Relaxed structures from a DFT study of interstitial H near the interface of SiO2 on Si(110)

They can include metastable forms and reference structures, such as a clean host or a free molecule. Learned potentials proposed many of the starting structures, and made any amorphous part.

A periodic cell (H7O73Si152, charge +1), relaxed in r2SCAN:
232
Lattice="10.8886 0 0 0 11.5491 0 -0.1241 0.8352 31.0585" pbc="T T T"
Si 1.517 4.101 0.53
Si 1.49 0.31 0.616
Si 7.947 2.179 0.641
Si 7.99 6.157 0.603
Si 2.898 6.02 0.727
Si 1.498 7.882 0.747
Si 2.741 9.879 0.721
Si 2.895 2.204 0.759
Si 6.714 4.178 0.799
Si 6.613 0.258 0.854
Si 6.671 8.068 0.852
Si 8.041 9.97 0.875
Si 9.512 2.215 2.445
Si 0.035 4.128 2.432
Si 9.53 6.056 2.436
Si 0.018 0.311 2.502
Si -0.001 7.972 2.568
Si 4.102 6.034 2.726
Si 4 9.898 2.71
Si 9.548 9.924 2.65
Si 5.337 0.271 2.777
Si 4.055 2.234 2.776
Si 5.448 4.13 2.759
Si 5.384 8.005 2.778
Si 1.307 0.298 4.511
Si 8.197 2.202 4.462
Si 1.29 4.141 4.477
Si 8.192 6.052 4.45
Si 1.309 7.972 4.544
Si 6.821 0.285 4.583
Si 2.648 2.227 4.616
Si 6.85 4.125 4.597
Si 2.664 6.049 4.569
Si 6.835 7.981 4.599
Si 2.64 9.909 4.591
Si 8.183 9.912 4.577
Si 9.508 2.202 6.428
Si 10.853 4.135 6.429
Si 9.501 6.059 6.425
Si -0.023 0.285 6.46
Si 5.427 0.286 6.485
Si 4.062 2.214 6.496
Si 5.439 4.131 6.488
Si 4.064 6.05 6.47
Si 5.429 7.977 6.493
Si 10.86 7.975 6.48
Si 4.062 9.906 6.478
Si 9.515 9.907 6.503
Si 1.352 0.279 8.383
Si 6.777 0.28 8.409
Si 2.705 2.208 8.41
Si 8.139 2.204 8.358
Si 1.34 4.13 8.358
Si 6.782 4.129 8.411
Si 2.708 6.051 8.393
Si 8.135 6.057 8.358
Si 1.351 7.975 8.396
Si 6.775 7.979 8.422
Si 2.711 9.902 8.411
Si 8.136 9.904 8.409
Si 4.058 2.203 10.334
Si 9.507 2.199 10.279
Si -0.027 4.13 10.281
Si 5.42 4.128 10.332
Si 4.062 6.052 10.321
Si 9.504 6.057 10.28
Si -0.015 7.976 10.322
Si 4.06 9.899 10.347
Si 9.512 9.898 10.318
Si -0.02 11.824 10.305
Si 5.417 11.825 10.331
Si 5.421 7.978 10.352
Si 2.68 2.2 12.24
Si 8.142 2.195 12.202
Si 1.33 4.133 12.21
Si 6.789 4.127 12.244
Si 2.697 6.053 12.235
Si 8.146 6.056 12.209
Si 8.158 9.897 12.241
Si 1.331 11.817 12.242
Si 6.789 11.812 12.24
Si 1.336 7.977 12.264
Si 6.787 7.985 12.277
Si 2.698 9.9 12.276
Si 4.069 2.182 14.135
Si 9.519 2.19 14.105
Si -0.029 4.122 14.131
Si 4.083 6.067 14.139
Si 9.499 6.059 14.13
Si 5.411 4.112 14.158
Si -0.022 7.975 14.199
Si 5.415 7.993 14.208
Si 4.037 9.903 14.228
Si 9.498 9.891 14.178
Si -0.023 11.815 14.172
Si 5.418 11.82 14.155
Si 8.204 2.195 16.034
Si 1.456 4.102 15.961
Si 8.07 6.05 15.996
Si 2.713 6.061 16.034
Si 2.768 2.161 16.077
Si 6.782 4.091 16.066
Si 8.075 9.904 16.059
Si 1.322 11.845 16.115
Si 6.777 11.85 16.071
Si 1.302 7.965 16.163
Si 6.703 7.987 16.189
Si 2.669 9.897 16.183
Si 9.498 5.934 17.818
Si 9.629 2.322 17.934
Si 0.168 4.186 17.86
Si 4.114 2.179 18.025
Si 5.45 4.107 18.022
Si 4.025 5.981 17.972
Si 10.681 7.956 18.012
Si 9.415 9.953 17.961
Si -0.054 11.815 18.049
Si 5.45 11.794 18.019
Si 5.279 7.936 18.148
Si 3.982 9.969 18.174
O 8.581 2.751 19.14
O 8.591 5.509 19.142
H 3.206 2.189 19.212
O 0.993 4.33 19.298
O 3.087 5.946 19.325
O 6.428 11.705 19.347
O 6.363 4.133 19.407
O 8.529 10.072 19.357
O 0.847 11.598 19.417
O 6.103 7.665 19.573
O 3.11 10.26 19.564
Si 7.95 4.132 19.714
Si 1.897 5.324 20.21
Si 0.27 7.907 20.299
Si 7.431 10.833 20.258
Si 1.748 10.644 20.367
O 1.028 6.553 20.803
O 1.028 9.26 20.796
H 9.828 7.919 20.94
Si 6.11 8.171 21.099
O 6.657 9.694 21.114
O 8.288 4.107 21.273
O 8.102 11.859 21.315
O 2.499 4.494 21.451
O 4.627 8.198 21.769
O 1.929 11.439 21.76
O 6.982 7.187 22.071
O 3.106 2.083 22.379
O 4.959 3.966 22.356
Si 3.362 3.676 22.511
Si 8.734 4.582 22.725
Si 7.711 0.817 22.797
O 6.617 1.995 22.789
O 9.194 6.144 22.805
Si 2.091 0.967 22.951
O 9.978 3.71 23.251
Si 8.1 7.254 23.252
Si 6.091 3.397 23.379
Si 4.451 8.316 23.372
O 8.424 8.849 23.432
O 0.72 1.674 23.453
O 9.045 1.258 23.573
O 7.378 4.356 23.608
O 7.033 11.158 23.604
O 3.212 9.261 23.753
H 0.369 9.633 23.936
Si 10.217 2.281 23.971
O 2.939 4.048 24.043
O 4.135 6.841 23.988
O 5.82 8.909 24.024
Si 7.232 9.687 24.184
O 2.68 11.744 24.255
O 5.344 3.246 24.824
O 7.795 6.835 24.815
O 0.806 9.874 24.755
Si 2.388 10.228 24.755
Si 3.897 3.78 25.328
Si 3.617 6.669 25.513
O 10.12 2.525 25.584
O 2.012 6.926 25.602
O 7.599 9.864 25.757
O 10.262 7.119 25.886
Si 8.781 6.46 26.04
O 9.024 4.867 26.135
O 4.011 5.21 26.093
O 3.241 2.666 26.286
O 2.86 10.011 26.298
O 4.364 7.82 26.361
H 6.76 12.215 26.381
Si 0.794 7.003 26.644
Si 9.453 3.432 26.742
Si 6.785 10.814 26.793
O 5.309 10.243 26.983
Si 4.062 9.246 27.058
O 8.126 2.789 27.432
O 8.111 7.057 27.397
O 1.384 1.265 27.586
O 0.875 5.749 27.641
O 0.967 8.281 27.631
Si 2.653 2.267 27.72
O 10.469 3.579 28.001
O 7.494 10.689 28.261
O 9.894 11.862 28.29
O 2.163 3.607 28.494
O 3.761 1.492 28.614
Si 0.794 4.463 28.594
O 3.822 8.86 28.62
Si 0.559 12.079 28.746
Si 7.469 3.361 28.799
O 7.489 4.973 28.794
Si 7.398 6.565 28.755
O 9.672 9.267 28.753
O 5.924 2.915 28.865
O 5.878 7.101 28.854
Si 0.514 9.088 28.905
O 1.119 10.56 28.919
Si 8.896 10.811 28.969
H 9.183 8.507 29.2
Si 4.744 7.979 29.632
Si 4.812 2.088 29.69
O 8.313 7.19 29.995
O 8.311 2.858 30.101
O 0.566 4.896 30.137
O 0.624 1.267 30.176
O 0.598 8.405 30.337
O 5.56 0.927 30.532
O 3.763 6.992 30.455
O 8.849 10.927 30.547
O 5.53 9 30.605
H 3.545 10.706 30.624
O 3.996 3.047 30.699
H 5.603 5.044 30.75

A periodic cell (H7O73Si152, charge +1), relaxed in r2SCAN:
232
Lattice="10.8886 0 0 0 11.5491 0 -0.1241 0.8352 31.0585" pbc="T T T"
Si 1.482 0.302 0.611
Si 7.929 2.155 0.621
Si 7.968 6.064 0.634
Si 1.61 4.115 0.682
Si 2.912 6.087 0.693
Si 1.437 7.901 0.651
Si 2.732 9.869 0.686
Si 6.635 0.201 0.837
Si 2.915 2.162 0.759
Si 6.669 4.125 0.845
Si 6.708 8.036 0.843
Si 8.087 9.927 0.805
Si 9.499 2.185 2.432
Si 0.018 0.293 2.502
Si 0.01 4.113 2.473
Si 9.514 6.05 2.455
Si 0.004 7.958 2.541
Si 9.547 9.905 2.623
Si 4.093 6.048 2.72
Si 4.001 9.878 2.681
Si 5.348 0.25 2.76
Si 4.049 2.212 2.795
Si 5.406 4.117 2.782
Si 5.41 7.997 2.771
Si 1.299 0.275 4.512
Si 8.186 2.193 4.455
Si 1.299 4.128 4.498
Si 8.188 6.039 4.468
Si 1.302 7.965 4.529
Si 6.816 0.27 4.578
Si 2.637 2.2 4.626
Si 6.837 4.117 4.6
Si 2.66 6.048 4.566
Si 6.835 7.972 4.608
Si 2.647 9.892 4.574
Si 8.186 9.9 4.56
Si 9.502 2.191 6.423
Si 10.847 4.124 6.439
Si 9.499 6.05 6.435
Si 5.427 0.273 6.484
Si 10.859 0.271 6.46
Si 4.061 2.201 6.5
Si 5.435 4.121 6.494
Si 4.063 6.042 6.468
Si 5.428 7.968 6.497
Si 10.857 7.968 6.471
Si 4.058 9.895 6.471
Si 9.507 9.897 6.496
Si 1.347 0.27 8.382
Si 6.774 0.271 8.409
Si 2.702 2.198 8.413
Si 8.136 2.195 8.357
Si 1.34 4.121 8.363
Si 6.779 4.121 8.415
Si 2.705 6.044 8.392
Si 8.132 6.05 8.366
Si 1.346 7.969 8.39
Si 6.771 7.971 8.427
Si 2.708 9.894 8.406
Si 8.133 9.895 8.406
Si 4.056 2.196 10.336
Si 9.504 2.193 10.279
Si -0.03 4.124 10.285
Si 5.417 4.121 10.335
Si 4.059 6.047 10.321
Si 9.502 6.051 10.284
Si -0.017 7.97 10.319
Si 4.056 9.894 10.345
Si 9.509 9.892 10.316
Si -0.023 11.817 10.306
Si 5.414 11.819 10.33
Si 5.418 7.972 10.355
Si 2.677 2.195 12.242
Si 8.14 2.191 12.204
Si 1.328 4.128 12.214
Si 6.787 4.123 12.246
Si 2.695 6.049 12.236
Si 8.144 6.052 12.212
Si 8.156 9.893 12.241
Si 1.328 11.812 12.243
Si 6.787 11.808 12.239
Si 1.334 7.973 12.262
Si 6.784 7.981 12.28
Si 2.696 9.896 12.275
Si 4.068 2.18 14.135
Si 9.517 2.188 14.108
Si -0.031 4.12 14.135
Si 4.081 6.064 14.141
Si 9.498 6.056 14.131
Si 5.409 4.11 14.16
Si -0.024 7.973 14.199
Si 5.414 7.991 14.212
Si 4.036 9.901 14.228
Si 9.496 9.888 14.177
Si -0.026 11.812 14.173
Si 5.416 11.818 14.154
Si 8.204 2.195 16.04
Si 1.454 4.103 15.967
Si 8.071 6.048 15.998
Si 2.712 6.061 16.037
Si 2.766 2.162 16.076
Si 6.781 4.091 16.067
Si 8.074 9.903 16.06
Si 1.321 11.845 16.115
Si 6.776 11.85 16.068
Si 1.3 7.964 16.164
Si 6.703 7.985 16.193
Si 2.667 9.895 16.182
Si 9.498 5.937 17.821
Si 9.627 2.327 17.943
Si 0.169 4.189 17.868
Si 4.111 2.178 18.023
Si 5.447 4.106 18.021
Si 4.025 5.981 17.977
Si 10.681 7.96 18.014
Si 9.416 9.959 17.96
Si 5.446 11.793 18.012
Si -0.053 11.819 18.051
Si 5.282 7.934 18.156
Si 3.983 9.966 18.172
O 8.586 5.516 19.14
H 3.203 2.187 19.21
O 8.585 2.761 19.153
O 0.994 4.332 19.307
O 3.089 5.943 19.331
O 6.426 11.709 19.337
O 6.36 4.132 19.405
O 8.533 10.084 19.355
O 0.849 11.602 19.417
O 6.106 7.667 19.581
O 3.11 10.258 19.558
Si 7.946 4.141 19.72
Si 1.897 5.327 20.22
Si 0.27 7.913 20.302
Si 7.431 10.845 20.253
Si 1.752 10.648 20.366
O 1.028 6.559 20.803
O 1.028 9.266 20.797
H 9.828 7.925 20.941
Si 6.117 8.181 21.105
O 6.663 9.704 21.108
O 8.269 4.132 21.28
O 8.094 11.884 21.302
O 2.495 4.505 21.467
O 4.632 8.215 21.772
O 1.946 11.446 21.755
O 6.987 7.203 22.083
O 3.114 2.094 22.382
O 4.956 3.986 22.377
Si 3.361 3.687 22.527
Si 8.728 4.6 22.732
Si 7.704 0.831 22.788
O 6.612 2.012 22.795
O 9.19 6.159 22.822
Si 2.098 0.975 22.945
O 9.977 3.719 23.234
Si 8.1 7.274 23.272
O 0.72 1.682 23.426
Si 6.089 3.411 23.395
Si 4.461 8.337 23.375
O 8.43 8.867 23.443
O 9.044 1.268 23.557
O 7.379 4.365 23.625
O 7.028 11.168 23.583
O 3.222 9.283 23.754
Si 10.219 2.289 23.947
H 0.371 9.646 23.943
O 4.147 6.861 23.989
O 5.83 8.924 24.027
O 2.934 4.047 24.063
Si 7.237 9.71 24.195
O 2.674 11.76 24.258
O 5.342 3.258 24.842
O 7.799 6.859 24.837
O 0.815 9.877 24.762
Si 2.394 10.241 24.762
Si 3.901 3.806 25.347
Si 3.63 6.702 25.516
O 10.131 2.531 25.562
O 2.025 6.958 25.594
O 7.6 9.91 25.761
O 10.278 7.131 25.875
O 9.036 4.875 26.103
O 4.014 5.24 26.1
Si 8.797 6.477 26.052
H 6.709 0.707 26.288
O 3.241 2.723 26.342
O 2.869 10.029 26.301
O 4.38 7.847 26.365
Si 0.809 7.082 26.634
Si 9.431 3.431 26.7
Si 6.782 10.882 26.781
O 5.311 10.285 26.972
Si 4.08 9.276 27.062
O 8.127 2.773 27.402
O 8.169 7.031 27.435
O 1.356 1.319 27.592
O 0.899 5.795 27.629
O 1.013 8.315 27.642
Si 2.644 2.27 27.751
O 10.455 3.611 27.969
O 7.477 10.851 28.245
O 9.859 12.011 28.337
Si 0.805 4.469 28.477
O 9.687 9.405 28.516
O 3.724 1.47 28.645
O 2.151 3.619 28.568
O 3.865 8.883 28.624
O 7.353 4.935 28.668
Si 7.444 3.339 28.759
Si 7.444 6.529 28.779
Si 0.368 9.168 28.832
Si 0.528 12.111 28.754
O 5.928 2.809 28.853
O 5.96 7.164 28.904
O 1.111 10.607 28.934
Si 8.932 10.791 28.887
Si 4.776 8.002 29.635
Si 4.809 2.032 29.703
O 8.312 2.933 30.083
O 0.496 4.98 30.109
H 10.681 5.656 30.148
O 8.38 6.873 30.09
O 0.648 1.331 30.179
O 0.512 8.441 30.276
O 3.783 6.986 30.43
O 8.873 10.889 30.495
O 5.522 0.868 30.559
H 3.532 10.713 30.589
O 4.011 3.027 30.704
O 5.5 9.015 30.66
H 5.597 5.021 30.762

A periodic cell (H7O73Si152, charge +1), relaxed in r2SCAN:
232
Lattice="10.8886 0 0 0 11.5491 0 -0.1241 0.8352 31.0585" pbc="T T T"
Si 7.925 2.112 0.484
Si 6.578 4.021 0.483
Si 1.522 4.069 0.51
Si 8.356 6.513 0.484
Si 1.503 0.314 0.559
Si 2.942 2.18 0.689
Si 2.816 6.04 0.714
Si 1.424 7.907 0.66
Si 2.722 9.864 0.683
Si 6.593 0.192 0.816
Si 6.688 8.112 0.788
Si 8.098 9.977 0.797
Si 0.024 0.304 2.443
Si 9.48 2.19 2.36
Si 0.039 4.082 2.406
Si 9.524 6.003 2.489
Si 10.872 7.958 2.532
Si 5.514 4.241 2.609
Si 9.548 9.918 2.619
Si 4.132 2.282 2.685
Si 4.076 6.08 2.678
Si 5.401 8.022 2.719
Si 4.013 9.921 2.655
Si 5.372 0.289 2.767
Si 1.334 0.321 4.447
Si 8.197 2.204 4.406
Si 2.7 2.249 4.544
Si 1.302 4.134 4.45
Si 6.857 4.137 4.514
Si 2.672 6.052 4.546
Si 8.2 6.056 4.468
Si 1.318 7.978 4.503
Si 2.656 9.915 4.543
Si 8.194 9.916 4.55
Si 6.833 0.287 4.577
Si 6.84 7.989 4.561
Si 0.005 0.301 6.411
Si 9.519 2.21 6.383
Si -0.016 4.136 6.408
Si 5.448 4.134 6.423
Si 4.073 6.053 6.445
Si 9.525 6.065 6.421
Si 4.066 9.912 6.447
Si 5.437 0.29 6.472
Si 4.074 2.218 6.457
Si -0.006 7.984 6.452
Si 5.437 7.984 6.462
Si 9.539 9.918 6.469
Si 8.156 2.208 8.327
Si 1.355 4.134 8.342
Si 8.152 6.063 8.343
Si 1.363 0.287 8.353
Si 6.792 0.284 8.393
Si 2.721 2.213 8.38
Si 6.796 4.133 8.36
Si 2.725 6.055 8.376
Si 1.367 7.981 8.375
Si 6.791 7.988 8.395
Si 2.725 9.909 8.389
Si 8.159 9.912 8.383
Si -0.004 0.28 10.284
Si 5.437 0.281 10.32
Si 4.075 2.207 10.309
Si 9.52 2.204 10.261
Si -0.011 4.135 10.268
Si 5.44 4.13 10.296
Si 4.082 6.057 10.304
Si 9.518 6.062 10.267
Si 0.002 7.98 10.304
Si 5.441 7.985 10.336
Si 4.076 9.906 10.329
Si 9.527 9.903 10.301
Si 2.699 2.202 12.222
Si 8.163 2.199 12.198
Si 1.348 4.136 12.2
Si 6.805 4.129 12.219
Si 2.718 6.057 12.224
Si 8.163 6.059 12.196
Si 1.354 7.981 12.249
Si 8.177 9.901 12.232
Si 1.346 11.821 12.226
Si 6.807 11.817 12.235
Si 6.803 7.989 12.273
Si 2.717 9.905 12.263
Si 4.086 2.183 14.122
Si 9.535 2.194 14.114
Si -0.007 4.124 14.129
Si 5.428 4.114 14.139
Si 4.101 6.071 14.133
Si 9.518 6.061 14.116
Si -0.003 7.978 14.189
Si 5.436 7.997 14.219
Si 4.056 9.906 14.222
Si 9.515 9.893 14.173
Si -0.004 11.817 14.166
Si 5.438 11.824 14.155
Si 1.48 4.106 15.963
Si 2.738 6.067 16.036
Si 8.09 6.051 15.981
Si 2.79 2.161 16.07
Si 8.219 2.2 16.054
Si 6.796 4.095 16.052
Si 8.094 9.905 16.062
Si 1.34 11.847 16.114
Si 6.793 11.85 16.08
Si 1.321 7.967 16.157
Si 6.724 7.985 16.215
Si 2.692 9.894 16.18
Si 9.52 5.944 17.799
Si 0.187 4.194 17.86
Si 4.137 2.169 18.021
Si 9.642 2.341 17.965
Si 5.468 4.101 18.012
Si 4.047 5.977 17.982
Si 10.698 7.966 18.006
Si 9.431 9.964 17.968
Si 5.466 11.775 18.034
Si -0.04 11.827 18.052
Si 5.316 7.916 18.211
Si 4.006 9.945 18.179
O 8.596 5.541 19.113
H 3.219 2.192 19.201
O 8.642 2.793 19.208
O 1.007 4.332 19.301
O 3.101 5.94 19.328
O 6.388 4.129 19.389
O 8.551 10.08 19.367
O 0.871 11.604 19.411
O 6.428 11.668 19.373
O 3.115 10.232 19.553
Si 7.968 4.179 19.73
O 6.094 7.634 19.665
Si 1.908 5.325 20.218
Si 0.267 7.904 20.3
Si 7.449 10.816 20.288
Si 1.76 10.635 20.359
O 1.037 6.556 20.8
O 1.016 9.265 20.789
H 9.826 7.898 20.942
Si 6.115 8.161 21.193
O 6.718 9.662 21.159
O 8.251 4.256 21.296
O 8.102 11.862 21.336
O 2.506 4.506 21.465
O 1.969 11.427 21.745
O 4.618 8.26 21.826
O 6.926 7.189 22.238
O 3.128 2.085 22.342
O 4.96 3.985 22.383
Si 3.366 3.676 22.519
Si 7.709 0.826 22.818
O 6.624 2.015 22.798
Si 8.712 4.63 22.775
Si 2.103 0.979 22.915
O 9.147 6.184 22.993
O 9.964 3.721 23.205
O 0.715 1.693 23.351
Si 6.086 3.406 23.408
Si 4.402 8.361 23.426
Si 8.021 7.254 23.46
O 9.044 1.271 23.589
O 8.364 8.843 23.591
O 7.017 11.177 23.625
O 7.368 4.362 23.659
O 3.146 9.292 23.785
Si 10.235 2.298 23.925
O 4.072 6.876 24.01
H 0.319 9.671 23.99
O 2.923 4.006 24.055
O 5.752 8.964 24.116
O 2.661 11.791 24.25
Si 7.174 9.732 24.279
O 0.761 9.961 24.791
Si 2.346 10.288 24.779
O 5.336 3.257 24.85
O 7.72 6.854 25.047
Si 3.882 3.779 25.349
O 10.216 2.558 25.535
Si 3.514 6.677 25.52
O 1.9 6.882 25.585
O 7.528 9.942 25.842
O 3.954 5.223 26.092
O 10.164 7.136 26.089
O 8.997 4.824 26.163
O 3.28 2.657 26.332
Si 8.724 6.413 26.251
O 2.837 10.104 26.317
O 4.216 7.838 26.391
H 6.529 12.234 26.387
Si 9.481 3.382 26.708
Si 0.759 7.016 26.719
Si 6.691 10.87 26.881
Si 3.968 9.265 27.103
O 5.268 10.188 27.121
O 8.155 2.636 27.29
O 1.288 1.315 27.505
O 1.047 8.3 27.647
Si 2.597 2.231 27.713
O 0.887 5.746 27.697
O 8.125 6.785 27.756
O 10.44 3.57 28.003
O 7.452 10.855 28.314
O 9.832 12.003 28.327
O 2.147 3.577 28.511
O 6.93 4.641 28.486
O 9.696 9.396 28.501
O 3.595 1.33 28.633
Si 7.359 3.083 28.613
Si 0.777 4.434 28.602
O 5.936 2.358 28.726
O 3.714 8.861 28.663
Si 0.511 12.121 28.705
Si 7.062 6.185 28.81
O 5.71 7.031 28.787
Si 0.392 9.181 28.807
O 1.115 10.626 28.874
Si 8.934 10.775 28.89
Si 4.657 7.966 29.618
Si 4.734 1.831 29.657
O 8.278 2.855 29.945
O 0.657 1.332 30.134
O 0.525 4.843 30.153
O 0.546 8.504 30.265
O 7.458 6.091 30.55
O 3.736 6.972 30.488
O 5.554 8.939 30.544
O 8.91 10.871 30.504
O 4.032 2.948 30.606
H 5.348 4.824 30.577
H 9.216 7.825 30.553
H 3.509 10.63 30.581
O 5.401 12.272 30.628

A periodic cell (H7O73Si152, charge +1), relaxed in r2SCAN:
232
Lattice="10.8886 0 0 0 11.5491 0 -0.1241 0.8352 31.0585" pbc="T T T"
Si 8.496 5.439 0.435
Si 1.52 4.064 0.543
Si 1.511 0.307 0.593
Si 1.425 7.88 0.645
Si 7.952 2.062 0.65
Si 2.834 6.016 0.688
Si 2.72 9.846 0.683
Si 6.601 0.146 0.835
Si 2.92 2.178 0.782
Si 6.542 8.289 0.804
Si 8.173 9.931 0.756
Si 6.679 4.028 0.869
Si 0.034 0.284 2.482
Si 9.512 2.177 2.456
Si 0.027 4.104 2.452
Si 9.514 6.055 2.497
Si 0.018 7.942 2.545
Si 9.568 9.889 2.627
Si 4.049 5.989 2.689
Si 3.982 9.861 2.675
Si 5.348 0.21 2.775
Si 4.064 2.181 2.797
Si 5.418 4.094 2.795
Si 5.372 7.931 2.77
Si 1.31 0.252 4.497
Si 8.189 2.173 4.461
Si 1.292 4.096 4.481
Si 8.185 6.027 4.479
Si 1.302 7.935 4.538
Si 8.184 9.883 4.549
Si 6.822 0.249 4.584
Si 2.648 2.176 4.623
Si 6.842 4.101 4.614
Si 2.658 6.015 4.57
Si 6.834 7.956 4.592
Si 2.649 9.857 4.587
Si -0.023 0.248 6.45
Si 9.508 2.172 6.423
Si 10.855 4.104 6.432
Si 9.502 6.029 6.44
Si 5.428 0.256 6.486
Si 4.061 2.182 6.503
Si 5.436 4.102 6.501
Si 4.063 6.022 6.468
Si 10.859 7.946 6.478
Si 5.423 7.954 6.487
Si 4.059 9.88 6.481
Si 9.513 9.874 6.487
Si 1.346 0.256 8.38
Si 6.778 0.257 8.409
Si 2.702 2.184 8.415
Si 8.142 2.179 8.358
Si 1.34 4.108 8.361
Si 6.782 4.104 8.419
Si 2.707 6.03 8.392
Si 8.135 6.033 8.367
Si 1.349 7.954 8.395
Si 6.775 7.956 8.416
Si 2.706 9.881 8.412
Si 8.135 9.88 8.399
Si 4.057 2.185 10.337
Si 9.506 2.183 10.282
Si -0.028 4.115 10.284
Si 5.419 4.109 10.338
Si 4.063 6.036 10.319
Si 9.504 6.041 10.285
Si -0.016 7.96 10.322
Si 5.421 7.963 10.348
Si 4.059 9.884 10.346
Si 9.511 9.881 10.311
Si -0.022 11.807 10.304
Si 5.417 11.809 10.33
Si 2.679 2.189 12.243
Si 8.142 2.186 12.206
Si 1.331 4.123 12.212
Si 6.788 4.117 12.249
Si 2.698 6.044 12.234
Si 8.145 6.046 12.21
Si 8.158 9.887 12.238
Si 1.33 11.806 12.241
Si 6.79 11.802 12.239
Si 1.336 7.968 12.263
Si 6.786 7.975 12.277
Si 2.698 9.891 12.276
Si 4.069 2.178 14.136
Si 9.519 2.188 14.108
Si -0.028 4.119 14.133
Si 4.083 6.064 14.138
Si 9.5 6.055 14.127
Si 5.41 4.108 14.163
Si -0.021 7.971 14.199
Si 5.415 7.991 14.213
Si 4.037 9.9 14.229
Si 9.499 9.886 14.175
Si -0.024 11.811 14.172
Si 5.417 11.817 14.153
Si 8.203 2.199 16.038
Si 1.459 4.105 15.962
Si 2.716 6.064 16.033
Si 8.068 6.053 15.988
Si 2.769 2.163 16.079
Si 6.779 4.095 16.072
Si 8.075 9.905 16.056
Si 1.321 11.847 16.115
Si 6.779 11.852 16.066
Si 1.303 7.967 16.164
Si 6.703 7.989 16.197
Si 2.67 9.899 16.184
Si 9.499 5.949 17.805
Si 9.626 2.335 17.938
Si 0.165 4.197 17.856
Si 4.116 2.184 18.027
Si 5.45 4.115 18.034
Si 4.026 5.992 17.976
Si 10.682 7.968 18.01
Si 9.415 9.963 17.959
Si -0.057 11.826 18.049
Si 5.453 11.8 18.013
Si 5.282 7.943 18.168
Si 3.986 9.978 18.175
O 8.585 2.775 19.145
O 8.577 5.534 19.116
H 3.204 2.186 19.211
O 0.988 4.344 19.294
O 3.069 5.972 19.314
O 6.431 11.714 19.337
O 6.366 4.143 19.415
O 8.526 10.081 19.35
O 0.848 11.613 19.409
O 6.087 7.674 19.603
O 3.118 10.29 19.557
Si 7.956 4.16 19.716
Si 1.885 5.344 20.207
Si 0.268 7.932 20.301
Si 7.435 10.849 20.257
Si 1.755 10.668 20.367
O 1.011 6.568 20.799
O 1.046 9.275 20.777
H 9.825 7.957 20.937
Si 6.094 8.199 21.126
O 6.662 9.714 21.116
O 8.321 4.169 21.266
O 8.109 11.888 21.296
O 2.496 4.52 21.442
O 1.942 11.476 21.746
O 4.604 8.255 21.778
O 6.946 7.221 22.122
O 4.96 4.008 22.334
O 3.113 2.113 22.358
Si 3.367 3.704 22.497
O 6.63 2.05 22.749
Si 8.747 4.643 22.728
Si 7.717 0.863 22.775
O 9.181 6.21 22.829
Si 2.09 1.004 22.939
O 9.989 3.769 23.253
Si 8.07 7.296 23.304
O 0.726 1.73 23.432
Si 6.101 3.446 23.353
Si 4.413 8.368 23.382
O 9.048 1.316 23.544
O 8.38 8.89 23.474
O 7.381 4.41 23.59
O 7.022 11.214 23.579
O 3.147 9.281 23.759
Si 10.223 2.329 23.959
O 2.946 4.074 24.029
O 4.112 6.885 23.985
O 5.769 8.989 24.037
Si 7.191 9.755 24.199
O 2.692 11.801 24.248
H 0.365 9.264 24.423
O 0.762 10.102 24.666
O 5.364 3.302 24.801
Si 2.365 10.295 24.75
O 7.79 6.87 24.868
Si 3.913 3.816 25.31
Si 3.585 6.705 25.507
O 10.115 2.564 25.572
O 1.977 6.958 25.598
O 7.535 9.958 25.77
O 10.254 7.185 25.942
O 3.991 5.245 26.081
Si 8.778 6.506 26.1
O 9.055 4.915 26.167
H 6.54 0.718 26.301
O 3.298 2.674 26.26
O 2.868 10.072 26.285
O 4.324 7.858 26.357
Si 9.471 3.464 26.747
Si 0.795 7.044 26.693
Si 6.716 10.906 26.808
Si 4.024 9.273 27.074
O 5.301 10.227 27.113
O 8.134 2.844 27.441
O 8.092 7.066 27.463
O 1.427 1.292 27.553
Si 2.697 2.276 27.686
O 0.89 5.766 27.657
O 1.025 8.308 27.664
O 10.507 3.58 27.994
O 7.497 10.941 28.229
O 9.91 12.049 28.298
O 2.225 3.628 28.45
O 9.694 9.443 28.475
O 3.794 1.493 28.592
Si 0.842 4.455 28.572
O 3.743 8.847 28.628
Si 0.582 12.126 28.721
Si 7.485 3.385 28.818
Si 7.325 6.598 28.793
O 5.771 7.055 28.76
Si 0.368 9.182 28.829
Si 8.965 10.844 28.829
O 5.948 2.912 28.902
O 7.487 4.998 28.862
O 1.13 10.611 28.924
Si 4.669 7.918 29.568
Si 4.826 2.07 29.686
O 8.32 2.852 30.12
O 0.637 4.84 30.13
O 0.703 1.336 30.153
O 7.977 7.228 30.174
O 0.458 8.494 30.294
O 3.736 6.943 30.446
O 5.542 0.876 30.525
O 8.911 10.945 30.45
O 5.526 8.91 30.552
H 3.557 10.674 30.612
O 4.01 3.015 30.715
H 5.634 5.005 30.775
H 9.423 5.359 30.991
